Relaxed crystal structures

Al2O3 (P63/mmc), relaxed in r2SCAN:
{"group": "P6_3/mmc", "cell": {"a": 3.008, "c": 11.526}, "sites": [["Al", "2a", 0, 0, 0], ["Al", "2c", "1/3", "2/3", 0.25], ["O", "2b", 0, 0, 0.25], ["O", "4f", "1/3", "2/3", 0.0817]]}

Al2SiO5 (C2/m), relaxed in r2SCAN:
{"group": "C2/m", "cell": {"a": 9.599, "b": 2.715, "c": 6.906, "beta": 125.82}, "sites": [["Si", "2a", 0, 0, 0], ["Al", "4i", 0.5909, 0, 0.408], ["O", "2c", 0, 0, 0.5], ["O", "4i", 0.5786, 0, 0.9196], ["O", "4i", 0.1789, 0, 0.3161]]}
